Relaxed structures: amorphous SiO2/HfO2 with an oxide layer of 75% Ti and 25% Zr

Each slab has the added oxide between SiO2 below and HfO2 above. Learned potentials melted, quenched and relaxed it. DFT then relaxed only its middle, for up to 12 steps.

A slab (Hf24O112Si24Ti6Zr2), relaxed in r2SCAN:
168
Lattice="10.5 0 0 0 10.5 0 0 0 29" pbc="T T F"
O 1.223 1.496 5.326
O 0.797 4.043 5.319
O 8.543 4.627 5.295
O 10.306 6.548 5.317
O 3.434 2.932 5.61
O 5.775 4.204 5.555
O 0.224 9.252 5.654
Si 10.056 5 5.799
Si 1.808 2.898 5.935
Si 1.114 0.074 6.107
Si 7.151 4.893 6.119
O 2.092 7.518 6.147
O 6.842 6.506 6.151
Si 0.482 7.724 6.199
O 2.669 10.062 6.16
Si 4.738 3.371 6.513
O 4.549 8.046 6.457
Si 3.081 8.616 6.794
Si 5.918 7.465 7.088
O 5.706 2.26 7.283
O 10.038 4.964 7.43
O 0.391 0.531 7.475
O 1.788 3.089 7.572
O 7.397 4.171 7.565
O 6.677 8.809 7.569
O 8.363 1.619 7.66
O 4.088 4.281 7.709
O 0.072 7.45 7.774
Si 7.131 2.637 8.05
Si 9.507 0.617 8.283
Si 2.647 4.184 8.444
O 1.87 5.605 8.434
O 5.611 6.534 8.38
O 2.691 8.867 8.36
O 8.942 9.605 8.387
Si 0.286 5.98 8.455
Si 7.537 9.067 8.915
O 4.565 0.244 9.529
O 6.585 2.269 9.597
Si 3.604 9.397 9.623
O 9.701 1.223 9.792
O 7.064 10.28 9.834
Si 5.75 7.084 9.879
O 7.246 7.78 9.866
O 2.926 3.743 9.967
O 10.288 6.111 9.972
O 4.58 8.188 10.14
Si 5.959 0.861 10.21
O 9.252 3.824 10.434
O 2.401 9.796 10.629
Si 9.833 2.363 10.926
O 5.668 5.821 10.885
O 0.905 2.594 11.101
Si 9.512 5.271 11.101
Si 2.414 3.044 11.322
O 8.157 6.035 11.502
O 3.239 1.678 11.604
O 5.898 0.838 11.849
Si 2.717 0.178 11.937
Si 6.712 5.597 12.111
O 9.159 2.171 12.368
O 2.497 4.028 12.601
O 10.266 5.377 12.57
O 3.9 9.842 12.682
O 6.94 4.141 12.751
O 1.437 0.249 12.899
Si 5.283 0.072 13.158
O 6.264 6.74 13.173
O 8.492 8.125 13.43
Ti 9.894 7.004 13.555
Hf 8.351 3.243 13.839
O 6.215 9.369 13.762
Si 6.963 7.959 13.975
O 0.809 8.02 14.069
O 4.734 1.087 14.287
Ti 1.915 4.037 14.33
O 7.479 1.71 14.589
Zr 1.214 10.002 14.679
O 0.273 3.116 14.776
O 3.16 3.243 15.239
O 1.975 5.624 15.239
O 9.729 6.485 15.241
O 10.052 0.315 15.315
O 7.971 4.702 15.282
O 7.051 7.377 15.511
O 2.004 0.994 15.863
Hf 4.051 1.628 16.037
Ti 0.136 1.835 16.145
Zr 0.938 7.009 16.087
Si 7.343 5.896 16.161
O 2.052 8.765 16.199
Ti 7.126 1.5 16.342
O 5.905 0.09 16.404
O 5.797 2.688 16.648
O 8.951 2.48 16.694
O 5.936 5.393 16.817
O 8.252 6.032 17.568
O 0.649 2.965 17.782
O 0.624 5.592 17.793
O 3.781 0.444 17.852
O 3.74 3.018 17.862
O 0.235 8.221 17.92
O 0.338 0.247 17.953
O 4.156 8.474 18.025
O 7.598 0.716 18.13
Hf 9.248 4.14 18.064
Ti 5.427 4.203 18.092
O 7.713 8.652 18.064
Hf 2.281 9.441 18.13
O 3.82 5.481 18.184
Hf 5.867 9.645 18.213
O 7.341 3.712 18.429
Hf 2.199 4.248 18.411
Ti 9.324 9.429 18.585
Hf 7.572 6.894 19.419
Hf 0.466 1.56 19.496
Hf 3.866 1.645 19.508
Hf 0.453 6.831 19.513
Hf 4.162 6.983 19.463
O 2.232 7.927 19.507
Hf 7.345 2.004 19.611
O 9.302 2.756 19.612
O 5.481 2.851 19.678
O 5.915 8.043 19.687
O 2.154 2.766 19.833
O 5.838 5.537 19.761
O 2.189 0.182 19.906
O 5.647 0.299 19.884
O 9.275 5.45 19.857
O 9.269 8.042 19.902
O 9.342 0.151 19.997
O 2.014 5.428 20.015
O 0.461 1.358 21.599
O 3.967 1.355 21.594
O 7.473 1.355 21.594
O 0.471 6.611 21.608
O 3.977 6.61 21.599
O 7.471 6.608 21.603
O 0.468 4.084 21.797
O 3.971 4.081 21.785
O 7.471 4.08 21.794
O 0.466 9.33 21.8
O 3.967 9.33 21.793
O 7.471 9.327 21.795
Hf 2.222 5.2 22.084
Hf 5.721 5.199 22.082
Hf 9.219 5.2 22.09
Hf 2.217 10.447 22.082
Hf 5.72 10.444 22.077
Hf 9.217 10.447 22.083
Hf 0.467 2.612 23.184
Hf 3.969 2.612 23.176
Hf 7.468 2.607 23.18
Hf 0.468 7.863 23.193
Hf 3.97 7.861 23.186
Hf 7.469 7.86 23.19
O 5.72 1.316 23.546
O 2.217 1.32 23.55
O 9.215 1.317 23.557
O 2.222 3.76 23.606
O 5.716 3.758 23.606
O 9.217 3.759 23.614
O 2.227 6.569 23.558
O 5.72 6.566 23.559
O 9.218 6.567 23.565
O 2.218 9.011 23.614
O 5.718 9.009 23.61
O 9.217 9.011 23.618

A slab (Hf24O112Si24Ti6Zr2), relaxed in r2SCAN:
168
Lattice="10.5 0 0 0 10.5 0 0 0 29" pbc="T T F"
O 5.078 5.465 5.235
O 4.267 8.167 5.181
O 4.216 2.88 5.31
O 3.462 0.288 5.424
O 9.48 2.924 5.622
O 1.594 2.156 5.704
O 6.843 3.628 5.674
O 1.657 8.867 5.821
Si 5.261 3.991 5.935
Si 5.203 6.975 5.861
Si 3.259 9.254 5.932
Si 3.172 1.799 5.981
O 6.788 7.422 5.963
O 10.28 0.239 6.057
O 8.656 5.58 6.144
Si 8.335 3.964 6.248
O 9.494 8.159 6.193
Si 0.085 1.847 6.253
Si 0.212 9.227 6.544
Si 8.275 7.118 6.625
O 4.516 6.729 7.3
O 4.916 3.97 7.547
O 3.715 9.208 7.502
O 3.427 1.845 7.592
O 8.313 3.641 7.829
O 0.013 2.103 7.854
O 8.092 7.309 8.245
O 0.502 9.185 8.162
Si 3.869 7.798 8.3
Si 4.4 2.756 8.52
Si 9.313 2.744 8.723
O 2.362 7.375 8.728
O 5.733 1.923 8.915
O 8.359 1.428 9.036
Si 1.169 8.307 9.308
O 4.695 8.075 9.621
Si 8.808 7.247 9.749
Si 6.932 1.268 9.793
O 10.45 7.34 9.804
O 3.784 3.452 9.868
O 9.882 3.42 10.031
O 6.493 10.239 10.141
O 1.877 9.418 10.281
O 1.603 4.604 10.625
O 8.359 5.902 10.571
O 8.311 8.508 10.608
Si 3.204 4.536 10.947
O 4.061 5.93 10.931
Si 4.524 7.476 11.114
O 7.246 2.069 11.152
Si 0.369 3.755 11.247
Si 6.97 9.134 11.248
Si 2.717 9.743 11.632
O 5.989 7.869 11.67
O 3.893 0.396 11.848
O 0.807 2.387 12.036
O 3.416 8.319 11.975
Si 8.506 5.317 12.092
O 9.986 4.648 12.263
O 3.162 4.106 12.502
O 7.352 4.254 12.504
Si 6.904 2.686 12.586
O 7.229 9.917 12.613
O 1.555 10.316 12.615
O 5.269 2.586 12.668
Si 4.259 1.405 13.118
Si 1.34 1.344 13.154
O 8.434 6.526 13.172
O 2.785 1.874 13.705
O 7.641 1.882 13.785
O 2.464 6.405 13.777
O 9.58 9.316 14.041
Ti 2.586 4.704 14.13
O 5.023 0.778 14.402
O 0.308 1.129 14.385
Hf 7.807 10.467 14.376
Ti 8.869 7.483 14.608
O 0.24 7.073 14.845
O 7.3 8.461 14.957
Ti 2.224 7.745 15.08
O 3.948 8.156 15.123
Si 0.041 10.167 15.101
O 0.951 4.447 15.151
O 3.909 4.505 15.353
O 1.395 9.424 15.505
O 6.078 3.04 16.119
O 6.758 0.047 16.19
Ti 5.409 1.27 16.197
Ti 0.307 5.746 16.158
O 5.916 6.451 16.165
O 8.857 6.464 16.2
Zr 5.593 8.516 16.196
O 9.331 10.442 16.168
Ti 5.395 4.762 16.352
O 1.996 6.657 16.581
O 4.277 10.267 16.661
O 9.86 4.94 17.879
O 4.603 1.8 17.994
O 4.478 4.873 18.017
O 4.506 8.175 18.022
O 7.091 8.463 17.992
O 9.732 1.616 18.107
O 9.638 8.455 18.085
Hf 8.578 10.309 18.143
O 2.054 1.474 18.231
O 7.191 4.928 18.163
O 7.254 1.511 18.257
O 2.004 4.856 18.326
Hf 8.447 6.749 18.26
Hf 3.181 10.213 18.327
O 2.008 8.535 18.354
Zr 8.478 3.215 18.506
Hf 3.086 6.707 18.497
Hf 3.202 3.195 18.645
Hf 0.554 1.457 19.677
Hf 5.846 1.455 19.687
Hf 0.514 4.972 19.702
Hf 5.817 4.986 19.715
Hf 5.83 8.437 19.654
Hf 0.467 8.512 19.678
O 4.626 10.223 19.703
O 9.843 6.662 19.789
O 9.841 10.261 19.77
O 4.593 6.63 19.936
O 4.619 3.253 20.049
O 9.85 3.295 19.97
O 7.159 3.231 20.143
O 1.856 6.708 20.132
O 7.152 6.751 20.05
O 7.123 10.165 20.078
O 1.877 3.165 20.191
O 1.838 10.267 20.166
O 0.732 1.469 21.808
O 5.981 1.466 21.809
O 0.732 4.967 21.81
O 5.979 4.968 21.81
O 0.731 8.468 21.808
O 5.982 8.464 21.808
O 3.259 1.468 22.009
O 8.511 1.465 22.008
O 3.259 4.971 22.009
O 8.509 4.963 22.009
O 3.26 8.469 22.007
O 8.51 8.466 22.006
Hf 2.149 3.219 22.293
Hf 7.398 3.214 22.294
Hf 2.148 6.72 22.294
Hf 7.399 6.715 22.293
Hf 2.149 10.217 22.293
Hf 7.4 10.216 22.293
Hf 4.734 1.467 23.396
Hf 9.988 1.464 23.396
Hf 4.734 4.968 23.397
Hf 9.985 4.963 23.396
Hf 4.737 8.466 23.395
Hf 9.984 8.464 23.395
O 0.783 3.215 23.766
O 3.589 3.22 23.821
O 6.029 3.216 23.765
O 8.841 3.213 23.821
O 0.783 6.718 23.767
O 3.592 6.721 23.82
O 6.033 6.719 23.768
O 8.842 6.714 23.818
O 0.783 10.216 23.766
O 3.591 10.217 23.82
O 6.032 10.219 23.765
O 8.841 10.214 23.82

A slab (Hf24O112Si24Ti6Zr2), relaxed in r2SCAN:
168
Lattice="10.5 0 0 0 10.5 0 0 0 29" pbc="T T F"
O 6.141 0.869 5.217
O 4.824 8.987 5.338
O 6.362 3.542 5.444
O 5.346 5.989 5.395
O 8.602 1.873 5.504
O 3.577 0.885 5.837
Si 7.016 2.098 5.844
Si 4.957 0.007 5.945
O 0.947 1.643 5.978
O 10.083 3.88 5.967
O 9.335 6.486 6.028
Si 5.143 7.518 6.005
O 1.465 5.712 6.071
Si 9.977 2.309 6.313
Si 5.979 4.816 6.373
Si 10.425 5.354 6.523
O 6.708 7.78 6.485
O 1.809 9.721 6.63
Si 2.174 0.802 6.658
Si 7.979 6.825 6.903
O 3.753 7.246 6.868
O 7.331 5.355 7.093
Si 2.366 6.455 7.222
O 6.782 2.084 7.457
O 5.356 10.391 7.543
O 5.014 4.557 7.654
O 1.222 7.476 7.767
O 9.706 1.882 7.859
Si 1.21 9.049 7.977
O 10.347 5.186 8.139
O 8.545 7.534 8.223
Si 6.513 0.741 8.314
O 2.41 1.189 8.254
O 2.702 5.34 8.349
O 10.334 9.829 8.252
O 7.905 10.429 8.332
Si 9.359 0.531 8.693
Si 4.13 4.897 8.97
O 2.204 9.316 9.246
Si 2.56 0.341 9.65
Si 0.095 5.255 9.708
O 4.617 6.24 9.712
Si 8.403 7.14 9.827
O 6.228 1.062 9.896
O 4.027 3.63 9.914
O 9.422 0.992 10.244
O 9.138 5.749 10.224
O 0.6 3.816 10.267
O 1.082 6.351 10.431
O 6.943 6.808 10.421
O 3.926 0.354 10.482
O 9.072 8.413 10.59
O 1.487 0.913 10.687
Si 5.513 6.412 11.04
Si 5.24 0.966 11.189
Si 0.055 0.983 11.398
Si 4.182 3.717 11.533
Si 1.035 3.628 11.835
O 5.01 2.403 11.907
O 5.124 5.022 11.873
O 5.163 7.644 12.008
O 2.653 3.594 12.07
Si 1.043 6.427 12.066
Si 9.53 8.729 12.117
O 0.219 2.309 12.334
O 10.237 10.183 12.301
O 5.681 0.129 12.526
O 2.575 6.662 12.525
O 0.528 4.971 12.594
O 0.107 7.619 12.584
Ti 3.77 7.837 13.135
O 8.22 8.655 13.057
O 3.077 9.461 13.262
Si 5.64 0.428 14.147
O 6.716 1.536 14.575
O 4.217 1.027 14.777
O 3.611 3.957 14.759
Ti 7.795 8.524 14.797
O 3.958 7.309 14.906
O 5.902 9.463 14.892
O 1.258 6.165 14.963
Zr 2.504 10.098 15.056
O 9.189 7.15 15.278
O 1.742 1.422 15.355
O 1.035 8.869 15.371
O 9.317 2.185 15.499
O 6.766 7.132 15.607
O 7.794 4.458 15.677
Hf 2.976 5.657 15.671
Ti 3.521 2.551 15.833
O 8.55 9.729 15.793
Ti 0.383 7.341 16.058
Zr 7.382 2.498 16.152
Ti 0.288 2.099 16.376
Ti 8.179 5.969 16.409
O 1.828 3.677 16.526
Hf 5.227 8.14 16.607
O 5.121 3.137 16.678
O 3.584 9.511 16.708
O 4.495 6.253 17.151
O 1.97 6.47 17.342
O 7.204 0.892 17.51
O 9.953 5.943 17.528
O 10.408 0.683 17.602
O 10.167 8.462 17.585
O 3.179 1.505 17.781
O 6.898 8.649 17.777
Hf 8.648 9.853 17.815
O 10.152 3.151 17.908
O 7.034 5.965 17.902
Hf 1.067 4.637 18.147
O 7.203 3.336 18.193
Hf 5.495 4.576 18.182
O 3.307 4.516 18.59
O 4.549 8.373 18.715
Hf 3.26 9.991 18.706
Hf 3.266 6.778 19.063
O 1.973 8.455 19.194
Hf 6.67 1.759 19.281
Hf 10.327 7.402 19.279
Hf 0.019 1.753 19.351
Hf 7.075 7.329 19.392
Hf 3.281 2.575 19.464
O 8.679 8.678 19.581
O 4.893 0.589 19.715
O 8.611 0.929 19.73
O 5.201 3.19 19.663
O 1.377 3.265 19.675
O 1.75 0.682 19.802
O 1.38 5.969 19.788
O 5.212 6.029 19.784
O 8.681 6.164 19.869
O 3.339 1.914 21.456
O 6.847 1.911 21.455
O 10.345 1.911 21.458
O 3.339 7.163 21.453
O 6.847 7.161 21.451
O 10.344 7.161 21.453
O 3.347 4.637 21.648
O 6.849 4.635 21.643
O 10.35 4.633 21.649
O 3.347 9.888 21.647
O 6.848 9.886 21.649
O 10.348 9.885 21.648
Hf 1.597 0.505 21.941
Hf 5.098 0.503 21.939
Hf 8.599 0.503 21.941
Hf 1.597 5.754 21.939
Hf 5.099 5.753 21.934
Hf 8.6 5.752 21.936
Hf 3.347 3.171 23.039
Hf 6.849 3.169 23.036
Hf 10.348 3.168 23.042
Hf 3.346 8.42 23.037
Hf 6.848 8.415 23.036
Hf 10.347 8.416 23.038
O 1.596 1.878 23.413
O 5.096 1.879 23.407
O 8.598 1.876 23.411
O 1.595 7.128 23.409
O 5.097 7.127 23.402
O 8.597 7.124 23.405
O 1.6 4.32 23.469
O 5.1 4.319 23.463
O 8.597 4.318 23.465
O 1.598 9.569 23.467
O 5.097 9.567 23.466
O 8.598 9.566 23.468

A slab (Hf24O112Si24Ti6Zr2), relaxed in r2SCAN:
168
Lattice="10.5 0 0 0 10.5 0 0 0 29" pbc="T T F"
O 1.266 4.502 5.246
O 9.204 5.132 5.423
O 0.423 7.21 5.355
O 2.024 1.841 5.572
O 6.231 4.824 5.611
O 1.295 9.807 5.639
O 7.524 7.031 5.68
Si 0.225 5.643 5.811
O 9.134 9.117 5.794
O 6.347 9.361 5.761
O 3.734 3.728 5.955
Si 7.704 5.474 6.018
Si 2.143 3.384 6.075
Si 0.193 8.676 6.079
Si 7.675 8.526 6.241
O 3.873 10.435 6.163
Si 2.305 0.413 6.305
Si 4.957 4.532 6.64
Si 5.14 9.681 6.836
O 4.251 5.845 7.278
O 0.579 5.734 7.404
O 1.551 3.405 7.617
O 7.866 5.01 7.566
O 4.654 8.32 7.575
O 0.396 8.59 7.671
O 2.048 0.667 7.889
O 5.615 3.677 7.856
O 7.579 8.41 7.867
O 5.914 10.472 8.038
O 7.849 2.363 8.305
Si 7.139 3.821 8.385
Si 4.088 7.032 8.365
Si 1.022 4.642 8.529
O 10.316 1.284 8.685
O 2.556 7.418 8.716
Si 7.001 9.549 8.861
Si 1.189 8.236 9.019
Si 1.202 0.664 9.232
Si 8.815 1.449 9.221
O 8.271 10.446 9.223
O 10.25 4.597 9.531
O 2.284 4.923 9.52
O 5.03 6.754 9.625
O 1.345 9.639 9.801
O 0.2 7.243 9.905
O 7.153 4.191 9.979
O 6.334 9.066 10.262
O 1.722 1.638 10.408
Si 10.239 5.85 10.618
O 8.929 1.934 10.763
Si 2.369 5.03 11.146
Si 4.962 6.687 11.234
O 8.795 5.788 11.319
Si 7.446 4.873 11.414
O 3.542 6.023 11.527
O 0.918 5.507 11.694
Si 2.391 2.061 11.799
O 2.757 3.614 11.788
O 6.197 5.826 11.767
O 7.321 0.234 11.852
Si 8.818 0.803 11.928
Si 6.381 9.343 11.901
O 10.117 10.284 11.9
O 3.713 1.182 12.041
O 4.991 8.09 12.084
O 7.574 8.398 12.576
O 7.532 3.865 12.707
O 1.447 1.802 13.12
O 2.377 9.488 13.239
O 5.375 10.085 13.171
Ti 0.795 10.265 13.343
Si 4.628 1.028 13.361
O 9.06 1.505 13.36
O 5.514 2.352 13.366
O 2.937 6.818 13.829
Si 6.584 3.39 13.954
Hf 3.965 8.378 14.085
Ti 7.836 8.137 14.297
O 10.386 8.892 14.337
O 6.059 7.793 14.587
O 0.795 4.639 14.742
O 5.938 4.669 14.696
O 8.406 6.436 14.739
O 3.82 0.865 14.791
Hf 1.441 2.713 15.05
O 3.085 3.807 15.073
O 0.587 0.665 15.168
Hf 9.092 1.188 15.245
O 7.328 2.487 15.15
O 8.022 9.823 15.277
Hf 2.502 5.652 15.352
Hf 9.687 5.243 15.831
O 9.883 2.995 15.874
Hf 6.284 6.185 15.942
O 0.748 6.889 15.867
Ti 0.751 8.664 15.915
O 2.678 9.157 15.947
O 4.233 7.051 15.986
Ti 3.284 0.393 16.527
O 7.744 4.793 16.714
O 7.472 7.657 16.806
O 2.292 2.021 16.925
Ti 8.171 9.226 17.109
Zr 7.425 2.929 17.206
O 9.992 9.127 17.207
O 8.398 0.957 17.262
O 4.86 0.308 17.405
O 2.562 5.641 17.48
O 10.032 5.422 17.704
O 5.435 5.901 17.851
Hf 3.824 7.174 17.987
O 2.183 10.466 18.21
O 5.849 3.084 18.287
O 7.422 9.632 18.761
O 8.707 2.909 18.858
O 2.045 7.913 18.856
Hf 2.119 2.031 19.002
O 0.79 3.514 19.179
O 4.351 8.809 19.214
Zr 8.902 0.877 19.268
Hf 1.927 5.126 19.345
Hf 5.562 10.472 19.292
O 3.4 3.561 19.383
Hf 5.374 4.641 19.419
Hf 9.2 4.818 19.379
Ti 2.546 9.42 19.613
O 7.301 5.445 19.799
O 0.338 0.963 19.877
O 3.823 6.075 19.857
O 3.734 0.819 19.96
O 7.074 1.189 20.02
O 0.242 6.028 20.025
O 2.033 4.84 21.555
O 5.536 4.831 21.558
O 9.033 4.835 21.555
O 2.028 10.086 21.554
O 5.534 10.082 21.56
O 9.024 10.085 21.558
O 2.031 7.362 21.74
O 5.53 7.356 21.748
O 9.028 7.36 21.744
O 2.033 2.11 21.756
O 5.534 2.107 21.763
O 9.031 2.11 21.759
Hf 0.28 0.996 22.044
Hf 0.28 6.245 22.033
Hf 3.779 6.243 22.038
Hf 7.28 6.241 22.038
Hf 3.781 0.996 22.05
Hf 7.282 0.993 22.051
Hf 2.033 3.582 23.14
Hf 5.535 3.578 23.145
Hf 9.035 3.581 23.142
Hf 2.029 8.826 23.134
Hf 5.531 8.823 23.138
Hf 9.029 8.824 23.137
O 0.282 4.87 23.506
O 3.78 4.869 23.51
O 7.285 4.868 23.513
O 0.276 10.115 23.509
O 3.776 10.114 23.512
O 7.279 10.112 23.518
O 0.284 2.43 23.571
O 3.783 2.43 23.577
O 7.285 2.428 23.579
O 0.281 7.674 23.56
O 3.778 7.674 23.564
O 7.28 7.672 23.565

A slab (Hf24O112Si24Ti6Zr2), relaxed in r2SCAN:
168
Lattice="10.5 0 0 0 10.5 0 0 0 29" pbc="T T F"
O 4.432 2.27 5.228
O 1.666 3.479 5.344
O 6.175 0.134 5.513
O 7.003 2.709 5.645
O 9.395 3.806 5.572
O 8.606 9.774 5.896
Si 5.783 1.675 5.955
Si 3.135 2.977 5.96
O 7.207 5.324 6.188
O 6.801 7.912 6.169
O 0.163 8.031 6.219
Si 0.353 3.848 6.296
Si 7.929 3.869 6.298
Si 7.053 9.508 6.339
O 0.58 0.2 6.453
O 3.737 4.37 6.526
Si 10.016 9.482 6.636
O 2.503 6.864 6.672
O 0.433 5.36 6.912
O 2.725 1.775 6.966
Si 6.63 6.561 7.074
Si 0.928 6.899 7.125
Si 3.577 5.791 7.271
O 0.365 2.667 7.442
O 5.041 6.431 7.363
Si 1.262 1.297 7.456
O 5.627 1.62 7.589
O 8.175 3.65 7.885
O 6.676 9.743 7.912
O 9.646 9.429 8.204
O 7.392 6.573 8.519
Si 6.426 0.661 8.647
O 2.892 5.455 8.703
O 0.65 7.372 8.681
O 1.536 0.612 8.884
O 7.923 1.244 8.909
Si 8.503 2.702 9.212
Si 10.179 8.434 9.34
O 9.999 2.335 9.753
O 5.672 0.369 9.993
Si 7.575 7.098 10.036
Si 0.859 1.568 10.185
O 9.018 7.754 10.155
Si 3.162 5.853 10.277
O 4.253 7.036 10.38
O 0.57 9.164 10.415
O 7.683 3.227 10.509
O 1.835 2.781 10.623
O 6.547 8.204 10.621
O 3.72 4.502 10.991
O 7.625 5.839 11.032
O 1.941 6.464 11.217
O 4.08 1.806 11.273
Si 5.272 0.762 11.489
Si 3.157 3.082 11.505
O 0.603 0.781 11.625
Ti 5.117 7.93 11.71
Si 0.381 9.691 11.903
Si 7.488 2.852 12.079
O 4.717 9.87 12.143
O 6.475 1.572 12.24
Si 7.226 5.775 12.603
Si 2.021 7.316 12.61
O 1.665 8.978 12.623
O 9.609 9.139 12.706
O 8.899 2.439 12.762
O 5.887 6.672 12.758
O 6.973 4.186 12.862
O 3.017 3.175 13.108
O 3.55 7.655 13.065
O 8.375 6.502 13.518
O 1.02 6.629 13.662
Ti 3.397 9.48 13.965
Ti 9.108 8.056 14.143
Ti 9.899 2.196 14.257
O 2.48 0.798 14.387
Si 2.548 2.471 14.48
O 0.991 2.998 14.616
O 10.165 0.405 14.692
O 4.908 9.671 14.71
O 7.866 9.019 14.94
O 2.417 8.86 15.385
O 5.318 7.272 15.531
O 2.912 5.662 15.642
Hf 0.911 6.022 15.576
O 8.904 2.409 15.703
O 6.699 5.135 15.705
O 10.188 7.787 15.703
O 3.343 2.899 15.779
O 9.618 5.029 15.765
Hf 1.285 10.429 15.997
O 6.527 0.45 16.108
Zr 8.432 0.365 16.117
Ti 4.745 5.718 16.082
Zr 5.974 9.039 16.288
Si 8.118 5.177 16.413
O 10.299 0.766 17.294
O 2.265 0.906 17.377
O 8.307 6.466 17.488
O 8.215 9.279 17.495
O 7.995 4.005 17.633
O 4.926 4.075 17.622
O 1.083 6.514 17.638
O 4.409 9.243 17.586
O 1.099 3.561 17.738
O 4.34 6.558 17.731
O 1.093 9.081 17.658
Hf 3.113 2.773 17.802
O 7.93 1.526 17.967
O 4.84 1.618 17.962
Hf 9.742 2.742 17.987
Hf 9.802 7.994 17.989
Hf 2.857 8.004 18.116
Ti 6.337 2.712 18.332
Hf 1.105 0.204 19.184
Hf 4.577 0.07 19.274
O 2.956 4.24 19.321
Hf 1.15 5.174 19.259
Hf 4.724 5.364 19.309
Hf 8.046 5.444 19.341
Hf 8.007 10.48 19.346
O 9.805 4.251 19.413
O 6.307 9.548 19.382
O 2.804 9.444 19.527
O 9.84 9.457 19.452
O 6.42 4.08 19.608
O 2.787 1.539 19.706
O 10.016 1.601 19.689
O 6.387 6.609 19.741
O 2.779 6.752 19.724
O 9.776 6.787 19.658
O 6.372 1.535 19.82
O 1.105 0.351 21.389
O 4.607 0.355 21.389
O 8.113 0.351 21.39
O 1.104 5.601 21.39
O 4.603 5.604 21.388
O 8.113 5.603 21.39
O 1.105 2.879 21.585
O 4.602 2.882 21.582
O 8.102 2.88 21.587
O 1.101 8.129 21.589
O 4.601 8.131 21.586
O 8.099 8.129 21.588
Hf 2.853 1.768 21.873
Hf 6.351 1.77 21.874
Hf 9.854 1.766 21.873
Hf 2.851 7.019 21.875
Hf 6.35 7.018 21.876
Hf 9.851 7.016 21.876
Hf 1.105 4.353 22.974
Hf 4.602 4.354 22.973
Hf 8.106 4.353 22.974
Hf 1.103 9.604 22.975
Hf 4.602 9.604 22.974
Hf 8.103 9.603 22.975
O 2.852 0.399 23.346
O 6.354 0.398 23.344
O 9.854 0.396 23.347
O 2.852 5.649 23.347
O 6.354 5.647 23.345
O 9.855 5.647 23.349
O 2.854 3.207 23.399
O 6.351 3.208 23.398
O 9.854 3.207 23.397
O 2.853 8.459 23.4
O 6.348 8.457 23.402
O 9.85 8.456 23.399
